Relaxed crystal structures

SbP (Fm-3m), relaxed in r2SCAN:
{"group": "Fm-3m", "cell": {"a": 5.6}, "sites": [["Sb", "4a", 0, 0, 0], ["P", "4b", 0.5, 0.5, 0.5]]}

SbP (R3m), relaxed in r2SCAN:
{"group": "R3m", "cell": {"a": 3.941, "c": 10.592}, "sites": [["Sb", "3a", 0, 0, 0], ["P", "3a", 0, 0, 0.4588]]}

As3P (R3m), relaxed in r2SCAN:
{"group": "R3m", "cell": {"a": 3.62, "c": 24.245}, "sites": [["As", "3a", 0, 0, 0], ["As", "3a", 0, 0, 0.7217], ["As", "3a", 0, 0, 0.5242], ["P", "3a", 0, 0, 0.2413]]}

As3P (R3m), relaxed in PBEsol:
{"group": "R3m", "cell": {"a": 3.703, "c": 19.761}, "sites": [["As", "3a", 0, 0, 0], ["As", "3a", 0, 0, 0.7333], ["As", "3a", 0, 0, 0.509], ["P", "3a", 0, 0, 0.2361]]}

As3P (R-3m), relaxed in r2SCAN:
{"group": "R-3m", "cell": {"a": 7.023, "c": 15.493}, "sites": [["P", "6c", 0, 0, 0.2037], ["As", "18h", 0.5026, 0.4974, 0.2116]]}
